Relaxed point defects in MgCa3Cu4N4 (P-4m2)

Each is one defect in a periodic cell, named by the atoms that it adds and removes. Nearby atoms may have rearranged, and its site needn't be the most stable one. Unless it was free, the lattice is the bulk crystal's, which may come from another functional.

Cu in place of one Mg atom (Ca24Cu33Mg7N32, charge -1), relaxed in r2SCAN:
96
Lattice="7.2757 7.2757 0 -7.2757 7.2757 0 0 0 13.0057" pbc="T T T"
Mg -3.638 3.638 0.004
Mg 0 3.641 0.019
Mg -0.002 7.271 0
Mg -3.636 10.913 0.005
Mg -0.001 10.903 0.031
N -3.64 5.456 1.289
N 0 5.469 1.306
N 3.639 5.456 1.286
N -3.636 9.094 1.29
N 0 9.062 1.309
N 3.636 9.095 1.288
N 0 1.916 1.393
Cu -5.472 5.508 1.387
Cu -1.821 5.48 1.44
Cu 1.822 5.481 1.439
Cu 5.473 5.51 1.383
Cu -5.463 9.049 1.406
Cu 5.465 9.044 1.398
Cu -1.82 9.062 1.445
Cu 1.82 9.062 1.443
N 0 12.587 1.441
Ca 0.007 14.534 3.024
Ca -3.633 3.637 3.081
Ca 0.004 3.646 3.106
Ca -3.646 7.27 3.09
Ca 0.003 7.267 3.104
Ca 3.648 7.271 3.087
Ca -3.632 10.915 3.081
Ca 0.004 10.877 3.121
N -1.818 3.636 4.799
N 1.824 3.636 4.799
Cu -5.454 5.455 4.797
Cu -1.823 5.455 4.79
Cu 1.827 5.455 4.79
N -5.459 7.273 4.793
N -1.823 7.273 4.81
N 1.824 7.273 4.81
N 5.46 7.273 4.79
Cu -5.453 9.091 4.79
Cu -1.831 9.091 4.793
Cu 1.833 9.092 4.794
Cu 5.456 9.091 4.791
N -1.823 10.91 4.806
N 1.829 10.91 4.805
Cu -1.818 12.731 4.797
Ca -3.637 3.636 6.495
Ca 0.002 3.628 6.495
Ca 3.633 3.636 6.495
Ca -3.644 7.269 6.494
Ca -0.002 7.273 6.497
Ca 3.644 7.27 6.492
Ca 0.002 10.916 6.499
Ca 0 14.548 6.495
Cu -1.818 1.82 8.205
N 0 1.811 8.21
Cu 1.818 1.819 8.207
N -3.637 5.449 8.2
Cu -1.818 5.441 8.207
N 0 5.448 8.192
Cu 1.818 5.44 8.205
N 3.637 5.447 8.197
N -3.637 9.096 8.197
Cu -1.818 9.105 8.207
N 0 9.097 8.195
Cu 1.819 9.104 8.207
N 3.638 9.097 8.196
Cu -1.818 12.724 8.204
N 0 12.733 8.212
Cu 1.818 12.726 8.206
Ca 0.005 3.628 9.919
Ca -3.618 7.274 9.896
Ca 0.003 7.273 9.901
Ca 3.612 7.273 9.893
Ca -3.634 10.912 9.927
Ca 0.004 10.92 9.925
Ca 3.64 10.909 9.927
Ca 0 14.546 9.98
Cu -1.769 1.807 11.603
Cu 1.777 1.809 11.599
Cu -1.794 5.453 11.56
Cu 1.796 5.453 11.559
N -5.342 7.275 11.59
N 5.327 7.276 11.573
Cu -1.793 9.097 11.563
Cu 1.795 9.096 11.563
Cu -1.768 12.745 11.612
Cu 1.772 12.742 11.608
N -1.814 3.637 11.724
N 1.816 3.638 11.724
N -1.804 7.275 11.685
N 1.795 7.275 11.686
N -1.813 10.914 11.727
N 1.814 10.913 11.728
Cu 0.02 0.13 13.001
Mg -3.634 7.276 12.984
Mg 3.632 7.275 12.979

Mg in place of one N atom (Ca24Cu32Mg9N31, charge +1), loosely relaxed in r2SCAN:
96
Lattice="7.2757 7.2757 0 -7.2757 7.2757 0 0 0 13.0057" pbc="T T T"
Mg 3.554 7.2 0.025
Mg 0.026 7.3 0.009
Mg 0.027 10.886 0.005
Mg 3.556 10.987 0.025
Mg -1.691 1.814 0.124
Cu 1.676 1.819 1.135
N 3.753 9.093 1.173
N 3.655 5.43 1.308
N -3.62 5.48 1.309
N 0.026 5.515 1.326
N -3.687 9.093 1.307
N 0.035 9.095 1.317
N 0.026 12.67 1.325
Cu -1.826 9.097 1.383
Cu 1.891 9.095 1.363
Cu -1.798 5.441 1.458
Cu -5.434 5.458 1.496
Cu 1.841 5.457 1.497
Cu -1.798 12.736 1.455
Cu 5.368 9.092 2.39
Ca -3.651 7.326 3.09
Ca -0.012 7.308 3.113
Ca -3.651 10.861 3.09
Ca -0.007 10.879 3.115
Ca -3.661 3.733 3.177
Ca 0.004 3.688 3.172
Ca 3.618 7.178 3.175
Ca 0.006 14.498 3.171
Cu -1.814 1.818 4.761
N 1.82 3.635 4.812
Cu -5.453 5.457 4.815
Cu -1.835 5.473 4.841
Cu 1.82 5.454 4.814
N -5.453 7.276 4.811
N -1.828 7.285 4.782
N 1.806 7.274 4.809
Cu -5.454 9.094 4.819
Cu -1.829 9.092 4.805
Cu 1.835 9.092 4.807
N -1.824 10.901 4.783
N 1.806 10.911 4.81
Cu -1.827 12.714 4.842
N -1.824 3.661 4.908
N 5.452 7.25 4.907
Ca 0.002 3.631 6.511
Ca -7.273 7.276 6.509
Ca -3.633 7.271 6.491
Ca -0.001 7.281 6.495
Ca 3.64 7.288 6.519
Ca -3.633 10.913 6.491
Ca 0.002 10.905 6.493
Ca 3.64 10.897 6.519
N 0.017 1.815 8.195
Cu -5.438 5.448 8.202
N 3.657 5.448 8.21
N -3.619 5.461 8.211
Cu -1.801 5.452 8.191
N 0.018 5.469 8.204
Cu 1.838 5.466 8.202
Cu -5.436 9.084 8.249
N -3.622 9.09 8.199
Cu -1.804 9.096 8.195
N 0.013 9.095 8.216
N 3.653 9.092 8.219
Cu -1.801 12.722 8.191
N 0.018 12.713 8.205
Cu -1.802 1.819 8.349
Cu 1.83 9.09 8.271
Ca -3.663 3.686 9.883
Ca 0.106 3.689 9.854
Ca -7.168 7.217 9.856
Ca 3.611 7.223 9.882
Ca -3.568 7.282 9.892
Ca 0.001 7.279 9.904
Ca -3.572 10.902 9.891
Ca 0.002 10.908 9.907
Cu -1.769 1.818 10.781
Cu -5.401 5.436 11.476
Cu 1.866 5.472 11.476
Cu 1.849 9.092 11.536
Cu 1.809 1.817 11.567
N 1.916 3.657 11.629
Cu -1.77 5.38 11.642
Cu 5.498 5.53 11.64
N -5.356 7.252 11.628
Cu -1.794 9.093 11.605
N -1.791 7.237 11.698
N 1.828 7.273 11.697
N -1.794 10.948 11.697
N 1.829 10.911 11.696
N -1.727 3.5 11.81
N 5.548 7.409 11.806
Mg 0.217 3.895 12.939
Mg 0.219 14.289 12.937
Mg -3.605 7.273 13.003
Mg -3.608 10.913 13.003

Mg in place of one N atom (Ca24Cu32Mg9N31, charge +3), loosely relaxed in r2SCAN:
96
Lattice="7.2757 7.2757 0 -7.2757 7.2757 0 0 0 13.0057" pbc="T T T"
Mg -1.731 1.823 0.043
Mg -3.703 3.74 0.027
Mg 3.576 7.174 0.027
Mg -3.624 7.279 0.012
Mg 0.012 7.312 0.018
Mg -3.625 10.906 0.012
Mg 0.012 10.874 0.016
Cu 1.621 1.811 1.247
N 3.825 9.096 1.244
N 3.653 5.426 1.321
N -3.623 5.484 1.321
N 0.021 5.534 1.344
N -3.738 9.091 1.31
N 0.038 9.092 1.332
N 0.021 12.65 1.342
Cu -1.848 9.088 1.391
Cu 1.92 9.091 1.378
Cu -5.436 5.448 1.481
Cu -1.804 5.46 1.479
Cu 1.84 5.47 1.48
Cu -1.804 12.719 1.479
Cu 5.461 9.086 2.345
Ca -3.647 7.314 3.112
Ca 0.008 7.326 3.126
Ca -3.645 10.868 3.112
Ca 0.011 10.857 3.126
Ca -3.686 3.728 3.164
Ca 0.073 3.798 3.201
Ca 3.587 7.179 3.165
Ca 0.076 14.382 3.204
Cu -1.76 1.815 4.691
Cu 1.814 1.82 4.826
N -1.813 3.629 4.836
N 1.839 3.641 4.824
Cu -1.812 5.458 4.768
N -5.437 7.274 4.829
N -1.822 7.271 4.798
N 1.823 7.277 4.824
N 5.458 7.277 4.834
Cu -1.819 9.092 4.795
Cu 1.841 9.094 4.832
N -1.817 10.912 4.799
N 1.824 10.911 4.82
Cu -1.808 12.724 4.767
Cu -5.435 5.453 4.865
Cu 1.84 5.461 4.866
Ca -3.621 3.634 6.517
Ca 0.011 3.641 6.515
Ca -7.267 7.266 6.514
Ca -3.618 7.28 6.511
Ca -0.002 7.284 6.511
Ca 3.655 7.275 6.517
Ca -3.618 10.904 6.511
Ca 0.003 10.903 6.509
N 0.02 1.815 8.185
N 3.658 5.447 8.21
Cu -5.437 5.451 8.193
N -3.618 5.465 8.211
Cu -1.801 5.453 8.211
N 0.019 5.471 8.204
Cu 1.839 5.467 8.189
Cu -5.434 9.085 8.245
N -3.619 9.092 8.226
Cu -1.799 9.098 8.214
N 0.021 9.095 8.231
N 3.663 9.092 8.197
Cu -1.801 12.723 8.212
N 0.018 12.714 8.206
Cu -1.796 1.82 8.332
Cu 1.837 9.09 8.264
Ca -3.677 3.687 9.877
Ca 0.111 3.692 9.851
Ca -7.167 7.216 9.855
Ca 3.599 7.223 9.877
Ca -3.589 7.282 9.908
Ca 0.003 7.279 9.914
Ca -3.592 10.904 9.906
Ca 0.004 10.909 9.918
Cu -1.772 1.82 10.721
Cu -5.411 5.44 11.548
Cu 1.858 5.471 11.547
Cu -1.799 5.392 11.633
Cu 5.478 5.525 11.631
Cu -1.807 9.097 11.618
Cu 1.86 9.093 11.576
Cu 1.749 1.817 11.655
N 1.874 3.649 11.678
N -1.807 7.244 11.711
N -5.4 7.261 11.678
N 1.84 7.276 11.722
N -1.808 10.949 11.711
N 1.84 10.909 11.722
N -1.747 3.505 11.796
N 5.526 7.412 11.797
Mg 0.147 3.962 12.927
Mg 0.144 14.226 12.926

Mg in place of one N atom (Ca24Cu32Mg9N31, charge -1, atomic moments summing to 0.8 μB), loosely relaxed in r2SCAN:
96
Lattice="7.2757 7.2757 0 -7.2757 7.2757 0 0 0 13.0057" pbc="T T T"
Mg -0.013 3.643 -0.001
Mg -0.012 7.273 0.018
Mg 3.628 7.282 0.03
Mg 7.263 7.268 -0.001
Mg -0.012 10.913 0.018
Mg 3.629 10.907 0.027
N 0.013 1.818 1.278
N -3.628 5.452 1.291
N 0.014 5.452 1.303
N 3.648 5.461 1.29
N -3.625 9.093 1.25
N 0.008 9.095 1.314
N 3.645 9.095 1.317
N 0.014 12.733 1.305
Cu -1.807 1.823 1.403
Cu -5.441 9.087 1.383
Cu -1.807 9.096 1.433
Cu -5.44 5.447 1.483
Cu -1.807 5.451 1.46
Cu 1.836 5.473 1.483
Cu 1.827 9.089 1.469
Cu -1.807 12.731 1.457
Ca -3.565 3.607 3.113
Ca 0.062 3.615 3.051
Ca -7.218 7.297 3.055
Ca -3.588 7.307 3.069
Ca 0.042 7.276 3.122
Ca 3.713 7.31 3.113
Ca -3.587 10.883 3.065
Ca 0.045 10.914 3.122
N -1.738 3.647 4.743
N 1.913 3.665 4.661
Cu -5.289 5.423 4.675
Cu -1.844 5.47 4.746
Cu 1.993 5.5 4.667
Cu 5.431 5.451 4.746
N -5.369 7.257 4.667
N 5.532 7.272 4.748
N -1.76 7.283 4.793
N 1.877 7.294 4.831
Cu -1.791 9.098 4.774
Cu 1.898 9.099 4.756
N -1.759 10.913 4.787
N 1.881 10.903 4.83
Cu -1.644 1.821 4.938
Cu 1.791 1.824 4.949
Ca 0.176 4.098 6.256
Ca 0.173 14.101 6.262
Ca -3.593 7.256 6.468
Ca 0.03 7.373 6.52
Ca 0.03 10.827 6.517
Ca -3.591 10.938 6.465
Ca -3.55 3.591 6.574
Ca 3.725 7.324 6.575
Mg -0.669 1.833 7.402
Cu 1.758 1.831 7.796
Cu -5.441 5.443 8.23
Cu -1.802 5.435 8.208
N 3.648 5.43 8.204
N -3.627 5.485 8.204
Cu 1.834 5.472 8.23
Cu 5.472 5.48 8.208
N 0.021 5.575 8.201
N -3.708 9.097 8.166
Cu -1.899 9.102 8.216
N -0.1 9.099 8.24
N 3.485 9.094 8.247
N 0.02 12.623 8.203
Cu 1.712 9.096 8.322
Cu 5.155 9.08 9.073
Ca 3.59 3.6 9.858
Ca -0.023 3.72 9.909
Ca -3.685 7.315 9.857
Ca -0.055 7.302 9.919
Ca -0.054 10.89 9.921
Ca -0.022 14.47 9.911
Ca -3.732 3.743 9.952
Ca 3.539 7.165 9.956
Cu 5.438 9.093 11.489
Cu 1.777 1.817 11.554
Cu -1.847 5.46 11.575
Cu 1.781 5.454 11.587
Cu 5.427 5.452 11.577
Cu -1.859 9.094 11.561
Cu 1.786 9.094 11.581
Cu 1.783 12.732 11.586
N 1.793 3.635 11.698
N -5.481 7.276 11.697
N -1.848 7.277 11.716
N -1.847 10.911 11.718
N -1.838 3.647 11.789
N 1.788 7.273 11.755
N 5.433 7.264 11.792
N 1.788 10.914 11.755
Mg 3.626 3.645 12.988
Mg -3.648 7.264 12.987

Mg in place of one N atom (Ca24Cu32Mg9N31, charge +2, atomic moments summing to 0.6 μB), loosely relaxed in r2SCAN:
96
Lattice="7.2757 7.2757 0 -7.2757 7.2757 0 0 0 13.0057" pbc="T T T"
Mg -3.717 3.727 0.032
Mg 3.561 7.184 0.032
Mg -3.613 7.275 0.007
Mg 0.018 7.303 0.017
Mg -3.613 10.911 0.005
Mg 0.018 10.882 0.017
Mg -1.714 1.819 0.089
Cu 1.663 1.821 1.173
N 3.782 9.095 1.213
N 3.652 5.427 1.319
N -3.623 5.482 1.319
N 0.022 5.518 1.335
N -3.704 9.093 1.312
N 0.036 9.093 1.328
N 0.022 12.666 1.335
Cu -1.833 9.092 1.393
Cu 1.902 9.094 1.378
Cu -1.802 5.447 1.473
Cu -5.437 5.454 1.491
Cu 1.839 5.46 1.491
Cu -1.802 12.73 1.474
Cu 5.394 9.093 2.376
Ca -3.652 7.322 3.104
Ca 0.002 7.312 3.123
Ca -3.651 10.864 3.105
Ca 0.003 10.873 3.123
Ca -3.676 3.733 3.178
Ca 0.036 3.721 3.184
Ca 3.6 7.177 3.177
Ca 0.036 14.464 3.183
Cu -1.795 1.818 4.739
Cu 1.817 1.819 4.834
N 1.829 3.638 4.821
Cu -5.448 5.456 4.849
Cu -1.822 5.466 4.803
Cu 1.829 5.457 4.849
N -5.448 7.276 4.822
N -1.824 7.279 4.798
N 1.814 7.276 4.819
Cu -1.821 9.093 4.798
Cu 1.836 9.093 4.825
N -1.819 10.907 4.799
N 1.813 10.912 4.819
Cu -1.817 12.72 4.803
N -1.821 3.647 4.886
N 5.452 7.263 4.885
Ca 0.008 3.637 6.515
Ca -7.27 7.271 6.516
Ca -3.626 7.276 6.501
Ca 0.001 7.284 6.505
Ca 3.645 7.282 6.522
Ca -3.625 10.908 6.501
Ca 0.003 10.901 6.505
Ca 3.645 10.902 6.522
N 0.019 1.817 8.194
Cu -5.437 5.448 8.198
N 3.658 5.447 8.211
N -3.618 5.463 8.211
Cu -1.8 5.454 8.207
N 0.019 5.471 8.205
Cu 1.839 5.466 8.197
Cu -5.434 9.086 8.25
N -3.619 9.091 8.213
Cu -1.8 9.096 8.207
N 0.019 9.093 8.227
N 3.66 9.091 8.215
Cu -1.8 12.722 8.207
N 0.019 12.712 8.206
Cu -1.797 1.82 8.344
Cu 1.836 9.089 8.271
Ca -3.672 3.688 9.883
Ca 0.112 3.694 9.857
Ca -7.164 7.214 9.857
Ca 3.605 7.22 9.884
Ca -3.578 7.281 9.902
Ca 0.004 7.277 9.914
Ca -3.58 10.903 9.901
Ca 0.006 10.908 9.915
Cu -1.766 1.818 10.751
Cu -5.404 5.437 11.517
Cu 1.866 5.472 11.517
Cu 1.788 1.817 11.599
Cu -1.786 5.384 11.643
Cu 5.49 5.53 11.641
Cu -1.799 9.095 11.615
Cu 1.852 9.092 11.56
N 1.899 3.655 11.651
N -1.799 7.24 11.708
N -5.376 7.255 11.651
N 1.832 7.275 11.714
N -1.798 10.95 11.707
N 1.831 10.909 11.714
N -1.741 3.5 11.805
N 5.535 7.413 11.806
Mg 0.188 3.914 12.939
Mg 0.188 14.272 12.939

Mg in place of one N atom (Ca24Cu32Mg9N31, charge -2, atomic moments summing to 0.4 μB), loosely relaxed in r2SCAN:
96
Lattice="7.2757 7.2757 0 -7.2757 7.2757 0 0 0 13.0057" pbc="T T T"
Mg -0.01 7.27 0.017
Mg 3.634 7.281 0.027
Mg 7.265 7.267 0
Mg -0.01 10.916 0.018
Mg 3.635 10.908 0.022
N -3.623 9.092 1.247
N 0.017 1.818 1.279
N -3.628 5.453 1.279
N 0.017 5.453 1.3
N 3.648 5.461 1.28
N 0.009 9.095 1.306
N 3.647 9.096 1.305
N 0.017 12.733 1.304
Cu -1.805 1.823 1.395
Cu -5.438 9.085 1.396
Cu -1.806 9.096 1.439
Cu -5.438 5.448 1.488
Cu -1.808 5.456 1.469
Cu 1.837 5.474 1.492
Cu 1.828 9.09 1.471
Cu -1.808 12.73 1.464
Ca -3.574 3.604 3.117
Ca 0.048 3.619 3.06
Ca -7.233 7.294 3.067
Ca -3.593 7.305 3.082
Ca 0.034 7.277 3.135
Ca 3.704 7.317 3.118
Ca -3.589 10.887 3.075
Ca 0.036 10.916 3.135
N -1.755 3.658 4.724
N 1.908 3.664 4.662
Cu -5.286 5.423 4.685
Cu 5.405 5.447 4.726
Cu -1.868 5.476 4.722
Cu 2.004 5.499 4.67
N -5.376 7.257 4.674
N 5.515 7.266 4.734
N -1.76 7.288 4.804
N 1.87 7.294 4.832
Cu -1.791 9.099 4.778
Cu 1.895 9.099 4.752
N -1.758 10.911 4.797
N 1.874 10.902 4.829
Cu 1.778 1.824 4.936
Cu -1.617 1.825 4.967
Ca 0.167 4.109 6.233
Ca 0.156 14.111 6.257
Ca -3.595 7.257 6.466
Ca 0.032 7.37 6.513
Ca 0.032 10.83 6.513
Ca -3.593 10.935 6.464
Ca -3.533 3.586 6.56
Ca 3.742 7.326 6.562
Mg -0.638 1.833 7.42
Cu 1.767 1.834 7.869
Cu -5.447 5.446 8.22
Cu -1.806 5.434 8.211
N 3.642 5.434 8.202
N -3.631 5.479 8.201
Cu 1.828 5.465 8.223
Cu 5.466 5.476 8.213
N 0.014 5.57 8.193
N -3.69 9.096 8.166
Cu -1.887 9.099 8.217
N -0.091 9.096 8.245
N 3.484 9.093 8.238
N 0.012 12.627 8.2
Cu 1.717 9.093 8.324
Cu 5.156 9.073 9.057
Ca 3.588 3.604 9.852
Ca -3.734 3.735 9.937
Ca -0.021 3.721 9.916
Ca 3.534 7.168 9.943
Ca -3.687 7.308 9.85
Ca -0.054 7.295 9.911
Ca -0.052 10.893 9.913
Ca -0.02 14.468 9.914
Cu 5.431 9.091 11.479
Cu 1.788 1.818 11.56
Cu -1.848 5.459 11.573
Cu 1.785 5.454 11.587
Cu 5.426 5.452 11.576
Cu -1.862 9.093 11.556
Cu 1.786 9.094 11.578
Cu 1.787 12.732 11.585
N 1.799 3.635 11.705
N -5.475 7.277 11.706
N -1.843 7.277 11.716
N -1.841 10.91 11.719
N -1.827 3.648 11.797
N 1.794 7.273 11.758
N 5.444 7.261 11.804
N 1.795 10.914 11.756
Mg -0.011 3.645 13.004
Mg 3.63 3.645 12.99
Mg -3.644 7.263 12.988

Mg in place of one Cu atom (Ca24Cu31Mg9N32, charge +1), relaxed in r2SCAN:
96
Lattice="7.2757 7.2757 0 -7.2757 7.2757 0 0 0 13.0057" pbc="T T T"
Mg -0.163 3.7 0.021
Mg -3.503 7.22 0.015
Mg 7.137 7.215 0.015
Mg 0.009 7.272 0.007
Mg 3.625 7.27 0.008
Mg 0.013 10.913 0.004
Mg 3.622 10.913 0.006
Mg -3.478 10.975 0.021
Mg 1.819 1.868 0.641
N 0.007 1.822 1.343
N -3.636 5.454 1.309
N -0.008 5.462 1.316
N 3.641 5.461 1.316
N -3.646 9.095 1.344
N 0.003 9.095 1.296
N 3.634 9.091 1.298
N -0.004 12.728 1.311
Cu -1.815 9.095 1.426
Cu 1.819 9.093 1.441
Cu 5.452 9.09 1.422
Cu 1.816 5.422 1.457
Cu -5.457 5.485 1.457
Cu -1.822 5.459 1.496
Cu -1.818 12.731 1.497
Ca -0.005 0.026 3.111
Ca -0.01 3.614 3.115
Ca -3.629 7.297 3.111
Ca 0.007 7.279 3.113
Ca 3.634 7.277 3.114
Ca -3.627 10.892 3.117
Ca 0.007 10.909 3.113
Ca 3.635 10.91 3.112
Cu 1.819 1.818 4.815
N -1.82 3.635 4.804
N 1.817 3.629 4.778
Cu -5.456 5.46 4.796
Cu -1.82 5.456 4.793
Cu 1.816 5.451 4.798
N -5.456 7.282 4.774
N -1.819 7.275 4.805
N 1.819 7.271 4.809
N 5.456 7.275 4.803
Cu -1.811 9.094 4.803
Cu 1.818 9.093 4.804
Cu 5.446 9.093 4.806
N -1.816 10.911 4.806
N 1.819 10.915 4.805
Cu -1.817 12.731 4.793
Ca 0.003 0.005 6.495
Ca -0.001 3.625 6.498
Ca -3.642 7.279 6.495
Ca -0.002 7.269 6.502
Ca 3.635 7.268 6.501
Ca -3.641 10.903 6.497
Ca 0 10.912 6.499
Ca 3.635 10.912 6.5
N 0 1.815 8.211
N 0.002 5.445 8.207
Cu 1.819 5.433 8.211
N 3.638 5.447 8.208
Cu -5.455 5.469 8.21
N -3.637 5.458 8.204
Cu -1.818 5.45 8.214
N -3.636 9.09 8.207
Cu -1.816 9.092 8.249
N 0.002 9.09 8.209
Cu 1.819 9.088 8.205
N 3.637 9.087 8.209
Cu 5.454 9.088 8.25
Cu -1.817 12.727 8.214
N 0.002 12.733 8.202
Cu -5.456 9.093 8.348
Ca -0.034 3.655 9.9
Ca -3.603 7.249 9.896
Ca 7.246 7.248 9.896
Ca 0.031 7.264 9.907
Ca 3.612 7.264 9.908
Ca -3.599 10.93 9.898
Ca 0.031 10.914 9.906
Ca 3.611 10.913 9.906
Cu -5.454 9.089 11.215
Cu -1.822 5.456 11.522
Cu -1.798 9.093 11.536
Cu 5.436 9.091 11.539
Cu -1.816 12.731 11.522
Cu 1.821 9.085 11.591
N -1.86 3.639 11.687
Cu 1.821 5.386 11.667
Cu -5.456 5.507 11.65
N 1.818 7.237 11.7
N -1.789 7.271 11.69
N 5.423 7.269 11.691
N -1.782 10.916 11.687
N 1.817 10.934 11.702
N 1.816 3.536 11.916
N -5.459 7.355 11.873

One Cu vacancy (Ca48Cu63Mg16N64, charge -1), relaxed in r2SCAN:
191
Lattice="-14.5514 0 0 0 -14.5514 0 -7.2757 -7.2757 13.0057" pbc="T T T"
Mg -14.558 -14.554 0.017
Mg -10.908 -14.554 0.017
Mg -7.276 -14.55 0.003
Mg -3.638 -14.55 0.003
Mg -14.558 -10.911 0.018
Mg -10.908 -10.911 0.017
Mg -7.276 -10.915 0.003
Mg -3.638 -10.915 0.003
Mg -14.552 -7.277 0.007
Mg -10.913 -7.277 0.007
Mg -14.552 -3.636 0.007
Mg -10.913 -3.636 0.007
N -14.55 -12.733 1.309
N -10.916 -12.733 1.309
N -7.278 -12.733 1.304
N -3.637 -12.733 1.304
N -14.552 -9.095 1.304
N -10.915 -9.096 1.303
N -7.278 -9.095 1.303
N -3.638 -9.095 1.302
N -14.553 -5.457 1.3
N -10.914 -5.457 1.3
N -7.277 -5.457 1.3
N -3.638 -5.457 1.3
N -14.552 -1.819 1.304
N -10.915 -1.819 1.303
N -7.277 -1.819 1.302
N -3.637 -1.819 1.302
Cu -12.733 -12.734 1.4
Cu -12.734 -9.092 1.447
Cu -12.733 -1.822 1.447
Cu -9.099 -12.733 1.459
Cu -5.458 -12.733 1.458
Cu -1.816 -12.733 1.46
Cu -9.1 -9.101 1.463
Cu -5.458 -9.096 1.455
Cu -1.817 -9.1 1.463
Cu -12.734 -5.457 1.45
Cu -9.097 -5.457 1.456
Cu -5.458 -5.457 1.452
Cu -1.819 -5.457 1.456
Cu -9.099 -1.815 1.463
Cu -5.457 -1.819 1.455
Cu -1.816 -1.814 1.463
Ca -7.286 -14.554 3.104
Ca -3.63 -14.555 3.104
Ca -7.286 -10.915 3.104
Ca -3.63 -10.915 3.104
Ca -14.544 -7.284 3.112
Ca -10.924 -7.285 3.112
Ca -7.281 -7.278 3.105
Ca -3.635 -7.278 3.105
Ca -14.543 -3.634 3.112
Ca -10.923 -3.633 3.111
Ca -7.281 -3.64 3.105
Ca -3.635 -3.64 3.105
Ca -14.487 -14.526 3.151
Ca -10.98 -14.526 3.151
Ca -14.487 -10.944 3.152
Ca -10.981 -10.944 3.152
Cu -16.376 -16.367 4.79
Cu -12.731 -16.388 4.793
Cu -9.086 -16.367 4.79
Cu -5.455 -16.371 4.788
N -12.731 -14.582 4.803
N -5.456 -14.553 4.805
N -16.362 -14.547 4.807
N -9.1 -14.548 4.807
Cu -16.399 -12.734 4.791
Cu -9.065 -12.734 4.791
Cu -5.455 -12.734 4.788
N -16.363 -10.92 4.807
N -12.732 -10.883 4.803
N -9.101 -10.92 4.808
N -5.456 -10.915 4.805
Cu -16.377 -9.101 4.789
Cu -12.73 -9.077 4.795
Cu -9.087 -9.101 4.79
Cu -5.455 -9.097 4.788
N -16.371 -7.279 4.806
N -12.732 -7.252 4.808
N -9.092 -7.279 4.807
N -5.456 -7.277 4.806
Cu -16.377 -5.458 4.789
Cu -12.731 -5.457 4.791
Cu -9.085 -5.458 4.79
Cu -5.455 -5.458 4.789
N -12.731 -3.662 4.807
N -16.371 -3.637 4.806
N -9.092 -3.637 4.807
N -5.456 -3.639 4.806
Ca -18.183 -18.188 6.505
Ca -14.541 -18.182 6.498
Ca -10.919 -18.183 6.498
Ca -7.277 -18.188 6.505
Ca -18.179 -14.552 6.504
Ca -7.281 -14.552 6.505
Ca -14.488 -14.528 6.46
Ca -10.972 -14.528 6.459
Ca -18.179 -10.912 6.505
Ca -14.489 -10.934 6.46
Ca -10.972 -10.935 6.46
Ca -7.281 -10.912 6.505
Ca -18.183 -7.276 6.505
Ca -14.542 -7.281 6.498
Ca -10.919 -7.28 6.498
Ca -7.277 -7.276 6.505
N -18.188 -16.37 8.205
Cu -16.366 -16.367 8.212
N -14.55 -16.366 8.203
Cu -12.732 -16.374 8.226
N -10.914 -16.366 8.203
Cu -9.097 -16.367 8.212
N -7.275 -16.37 8.205
Cu -5.456 -16.37 8.219
N -18.187 -12.733 8.203
Cu -16.363 -12.733 8.219
N -14.545 -12.732 8.192
N -10.919 -12.733 8.193
Cu -9.1 -12.733 8.219
N -7.277 -12.733 8.203
Cu -5.456 -12.733 8.215
N -18.188 -9.096 8.205
Cu -16.366 -9.099 8.212
N -14.55 -9.099 8.203
Cu -12.732 -9.092 8.226
N -10.914 -9.099 8.203
Cu -9.097 -9.1 8.212
N -7.276 -9.096 8.205
Cu -5.456 -9.097 8.218
N -18.189 -5.457 8.206
Cu -16.368 -5.457 8.221
N -14.551 -5.457 8.208
Cu -12.732 -5.457 8.227
N -10.913 -5.457 8.208
Cu -9.095 -5.457 8.221
N -7.275 -5.457 8.206
Cu -5.456 -5.457 8.223
Cu -12.732 -12.731 8.273
Ca -18.188 -18.188 9.909
Ca -14.554 -18.188 9.9
Ca -10.914 -18.188 9.9
Ca -7.28 -18.188 9.909
Ca -18.19 -14.551 9.905
Ca -14.557 -14.555 9.893
Ca -10.91 -14.555 9.894
Ca -7.277 -14.551 9.904
Ca -18.19 -10.916 9.905
Ca -14.557 -10.911 9.893
Ca -10.91 -10.911 9.894
Ca -7.277 -10.916 9.905
Ca -18.188 -7.279 9.908
Ca -14.554 -7.278 9.9
Ca -10.914 -7.279 9.899
Ca -7.28 -7.279 9.908
Cu -12.732 -12.731 11.543
Cu -20.008 -20.007 11.557
Cu -16.368 -20.007 11.556
Cu -12.732 -20.007 11.554
Cu -9.096 -20.007 11.556
Cu -20.008 -16.369 11.556
Cu -16.369 -16.369 11.557
Cu -12.732 -16.368 11.553
Cu -9.095 -16.369 11.557
Cu -20.008 -12.731 11.555
Cu -16.369 -12.731 11.554
Cu -9.095 -12.731 11.555
Cu -20.008 -9.093 11.556
Cu -16.369 -9.093 11.557
Cu -12.732 -9.094 11.553
Cu -9.095 -9.093 11.557
N -20.008 -18.187 11.71
N -16.369 -18.187 11.707
N -12.732 -18.187 11.705
N -9.096 -18.187 11.706
N -20.008 -14.55 11.704
N -16.371 -14.549 11.705
N -12.732 -14.549 11.703
N -9.093 -14.549 11.704
N -20.008 -10.912 11.705
N -16.371 -10.912 11.705
N -12.732 -10.912 11.703
N -9.093 -10.912 11.705
N -20.008 -7.274 11.709
N -16.368 -7.274 11.706
N -12.732 -7.274 11.705
N -9.096 -7.274 11.706
Mg -14.553 -14.553 13.004
Mg -10.912 -14.553 13.004
Mg -14.553 -10.912 13.004
Mg -10.912 -10.912 13.004
